Relaxed structures: P-4m2 HgCdTe2(100) [zincblende (110)] on I222 Ag2BaSnS4(001)

3 cells of HgCdTe2(100) on 2 of Ag2BaSnS4(001), with [001] along [100]; the film is strained by +4.4% and +3.4% in the plane and −3.4% along its normal. The learned potential PET-MAD placed the film on the substrate, for up to three pairs of terminations. DFT then relaxed up to 6 Å on each side of the interface, with the rest of the substrate held and the rest of the film rigid, and the same atoms of each slab alone.

The strained slab of P-4m2 HgCdTe2(100) [zincblende (110)] alone (15 Cd, 15 Hg and 30 Te atoms), relaxed in r2SCAN+rVV10:
60
Lattice="6.8451 0 0 0 14.3004 0 0 0 33.6" pbc="T T F"
Te 3.841 1.375 6.642
Te 3.842 6.144 6.641
Te 3.84 10.911 6.643
Cd 5.117 3.76 7.408
Cd 5.12 8.529 7.41
Cd 5.119 13.294 7.41
Hg 2.194 1.369 8.924
Hg 2.194 6.136 8.924
Hg 2.193 10.905 8.926
Te 0.542 3.75 9.047
Te 0.545 8.519 9.048
Te 0.544 13.285 9.048
Te 3.927 1.358 11.247
Cd 5.553 3.741 11.247
Te 3.927 6.125 11.247
Cd 5.553 8.508 11.247
Te 3.927 10.892 11.247
Cd 5.553 13.275 11.247
Hg 2.121 1.321 13.475
Te 0.486 3.713 13.471
Hg 2.121 6.088 13.475
Te 0.486 8.479 13.471
Hg 2.121 10.855 13.475
Te 0.486 13.246 13.471
Te 3.927 1.358 15.698
Cd 5.553 3.741 15.698
Te 3.927 6.125 15.698
Cd 5.553 8.508 15.698
Te 3.927 10.892 15.698
Cd 5.553 13.275 15.698
Hg 2.121 1.321 17.926
Te 0.486 3.713 17.922
Hg 2.121 6.088 17.926
Te 0.486 8.479 17.922
Hg 2.121 10.855 17.926
Te 0.486 13.246 17.922
Te 3.927 1.358 20.15
Cd 5.553 3.741 20.15
Te 3.927 6.125 20.15
Cd 5.553 8.508 20.15
Te 3.927 10.892 20.15
Cd 5.553 13.275 20.15
Hg 2.121 1.321 22.377
Te 0.486 3.713 22.374
Hg 2.121 6.088 22.377
Te 0.486 8.479 22.374
Hg 2.121 10.855 22.377
Te 0.486 13.246 22.374
Te 3.973 1.323 24.601
Te 3.973 6.089 24.601
Te 3.973 10.856 24.601
Cd 5.593 3.706 24.66
Cd 5.593 8.473 24.66
Cd 5.593 13.239 24.66
Hg 1.68 1.311 26.221
Hg 1.68 6.077 26.221
Hg 1.68 10.844 26.221
Te 0.417 3.699 26.959
Te 0.417 8.466 26.959
Te 0.417 13.232 26.959

The interface (24 Ag, 12 Ba, 15 Cd, 15 Hg, 48 S, 12 Sn and 30 Te atoms), relaxed in r2SCAN+rVV10:
156
Lattice="6.8451 0 0 0 14.3004 0 0 0 60.48" pbc="T T F"
S 4.918 1.414 7.327
S 1.908 5.763 7.326
S 4.918 8.564 7.327
S 1.908 12.914 7.326
Ag 6.836 0.015 7.396
Ag 6.836 7.165 7.396
Sn 3.416 0.009 8.573
Sn 3.416 7.159 8.573
Ba 0.001 3.582 8.836
Ba 0.001 10.732 8.836
S 2.076 1.412 10.042
S 4.763 5.752 10.03
S 2.076 8.562 10.042
S 4.763 12.902 10.03
Ag 6.844 0.006 10.353
Ag 6.844 7.156 10.353
Ag 3.42 3.58 11.163
Ag 3.42 10.731 11.163
S 5.463 2.164 11.389
S 1.377 4.994 11.391
S 5.463 9.314 11.389
S 1.377 12.144 11.391
Ba 3.423 0 12.747
Sn 0 3.575 12.747
Ba 3.423 7.15 12.747
Sn 0 10.725 12.747
S 1.39 2.184 14.126
S 5.455 4.966 14.126
S 1.39 9.334 14.126
S 5.455 12.116 14.126
Ag 3.423 3.575 14.27
Ag 3.423 10.725 14.27
Ag 0 0 15.268
Ag 0 7.15 15.268
S 4.813 1.391 15.413
S 2.032 5.759 15.413
S 4.813 8.541 15.413
S 2.032 12.909 15.413
Sn 3.423 0 16.791
Ba 0 3.575 16.791
Sn 3.423 7.15 16.791
Ba 0 10.725 16.791
S 2.032 1.391 18.17
S 4.813 5.759 18.17
S 2.032 8.541 18.17
S 4.813 12.909 18.17
Ag 0 0 18.315
Ag 0 7.15 18.315
Ag 3.423 3.575 19.313
Ag 3.423 10.725 19.313
S 5.455 2.184 19.457
S 1.39 4.966 19.457
S 5.455 9.334 19.457
S 1.39 12.116 19.457
Ba 3.423 0 20.836
Sn 0 3.575 20.836
Ba 3.423 7.15 20.836
Sn 0 10.725 20.836
S 1.39 2.184 22.215
S 5.455 4.966 22.215
S 1.39 9.334 22.215
S 5.455 12.116 22.215
Ag 3.423 3.575 22.36
Ag 3.423 10.725 22.36
Ag 0 0 23.357
Ag 0 7.15 23.357
S 4.813 1.391 23.502
S 2.032 5.759 23.502
S 4.813 8.541 23.502
S 2.032 12.909 23.502
Sn 3.423 0 24.881
Ba 0 3.575 24.881
Sn 3.423 7.15 24.881
Ba 0 10.725 24.881
S 2.035 1.403 26.248
S 4.815 12.906 26.246
S 4.797 5.744 26.252
S 2.049 8.548 26.253
Ag 0.015 14.283 26.436
Ag 6.842 7.153 26.451
Ag 3.392 3.603 27.304
Ag 3.494 10.703 27.292
S 1.442 12.111 27.538
S 5.427 2.175 27.556
S 1.334 4.983 27.609
S 5.524 9.29 27.619
Ba 3.415 0.017 28.86
Ba 3.401 7.151 28.886
Sn 6.825 3.526 28.997
Sn 0.085 10.722 28.991
Ag 3.483 10.761 30.224
S 5.462 12.203 30.156
S 1.412 2.162 30.31
Ag 3.389 3.54 30.276
S 5.372 4.931 30.321
S 1.523 9.325 30.305
Te 3.557 6.747 32.791
Te 3.935 1.829 32.852
Te 3.507 11.516 33.087
Hg 5.123 4.421 33.204
Hg 4.824 9.113 33.543
Hg 5.067 13.707 33.685
Cd 2.109 1.988 35
Te 0.356 4.286 35.118
Cd 1.961 6.649 35.134
Te 0.283 9.013 35.153
Cd 1.807 11.402 35.303
Te 0.467 13.893 35.283
Te 3.735 1.904 37.398
Hg 5.369 4.28 37.401
Te 3.735 6.671 37.398
Hg 5.369 9.046 37.401
Te 3.735 11.438 37.398
Hg 5.369 13.813 37.401
Cd 1.957 1.933 39.625
Te 0.331 4.316 39.625
Cd 1.957 6.7 39.625
Te 0.331 9.083 39.625
Cd 1.957 11.467 39.625
Te 0.331 13.85 39.625
Te 3.735 1.904 41.849
Te 3.735 6.671 41.849
Te 3.735 11.438 41.849
Hg 5.369 4.28 41.853
Hg 5.369 9.046 41.853
Hg 5.369 13.813 41.853
Cd 1.957 1.933 44.076
Te 0.331 4.316 44.076
Cd 1.957 6.7 44.076
Te 0.331 9.083 44.076
Cd 1.957 11.467 44.076
Te 0.331 13.85 44.076
Te 3.735 1.904 46.3
Hg 5.369 4.28 46.304
Te 3.735 6.671 46.3
Hg 5.369 9.046 46.304
Te 3.735 11.438 46.3
Hg 5.369 13.813 46.304
Cd 1.957 1.933 48.528
Te 0.331 4.316 48.528
Cd 1.957 6.7 48.528
Te 0.331 9.083 48.528
Cd 1.957 11.467 48.528
Te 0.331 13.85 48.528
Te 3.794 1.92 50.727
Te 3.794 6.687 50.727
Te 3.794 11.453 50.727
Hg 5.444 4.3 50.851
Hg 5.444 9.067 50.851
Hg 5.444 13.833 50.851
Cd 1.52 1.915 52.364
Cd 1.52 6.682 52.364
Cd 1.52 11.448 52.364
Te 0.244 4.299 53.135
Te 0.244 9.066 53.135
Te 0.244 13.833 53.135

The strained slab of P-4m2 HgCdTe2(100) [zincblende (110)] alone (15 Cd, 15 Hg and 30 Te atoms), relaxed in r2SCAN+rVV10:
60
Lattice="6.8451 0 0 0 14.3004 0 0 0 33.6" pbc="T T F"
Te 3.672 1.89 6.65
Te 3.672 6.657 6.649
Te 3.672 11.423 6.65
Hg 4.909 4.274 7.414
Hg 4.909 9.041 7.415
Hg 4.908 13.807 7.417
Cd 1.999 1.888 8.928
Cd 1.999 6.654 8.928
Cd 1.998 11.421 8.929
Te 0.381 4.27 9.011
Te 0.381 9.036 9.011
Te 0.381 13.803 9.011
Te 3.74 1.87 11.22
Hg 5.375 4.245 11.224
Te 3.74 6.636 11.22
Hg 5.375 9.012 11.224
Te 3.74 11.403 11.22
Hg 5.375 13.779 11.224
Cd 1.962 1.899 13.447
Te 0.336 4.282 13.447
Cd 1.962 6.665 13.447
Te 0.336 9.049 13.447
Cd 1.962 11.432 13.447
Te 0.336 13.816 13.447
Te 3.74 1.87 15.671
Hg 5.375 4.245 15.675
Te 3.74 6.636 15.671
Hg 5.375 9.012 15.675
Te 3.74 11.403 15.671
Hg 5.375 13.779 15.675
Cd 1.962 1.899 17.899
Te 0.336 4.282 17.898
Cd 1.962 6.665 17.899
Te 0.336 9.049 17.898
Cd 1.962 11.432 17.899
Te 0.336 13.816 17.898
Te 3.74 1.87 20.122
Hg 5.375 4.245 20.126
Te 3.74 6.636 20.122
Hg 5.375 9.012 20.126
Te 3.74 11.403 20.122
Hg 5.375 13.779 20.126
Cd 1.962 1.899 22.35
Te 0.336 4.282 22.35
Cd 1.962 6.665 22.35
Te 0.336 9.049 22.35
Cd 1.962 11.432 22.35
Te 0.336 13.816 22.35
Te 3.799 1.886 24.549
Te 3.799 6.652 24.549
Te 3.799 11.419 24.549
Hg 5.45 4.265 24.673
Hg 5.45 9.032 24.673
Hg 5.45 13.799 24.673
Cd 1.526 1.881 26.186
Cd 1.526 6.647 26.186
Cd 1.526 11.414 26.186
Te 0.249 4.265 26.957
Te 0.249 9.032 26.957
Te 0.249 13.799 26.957
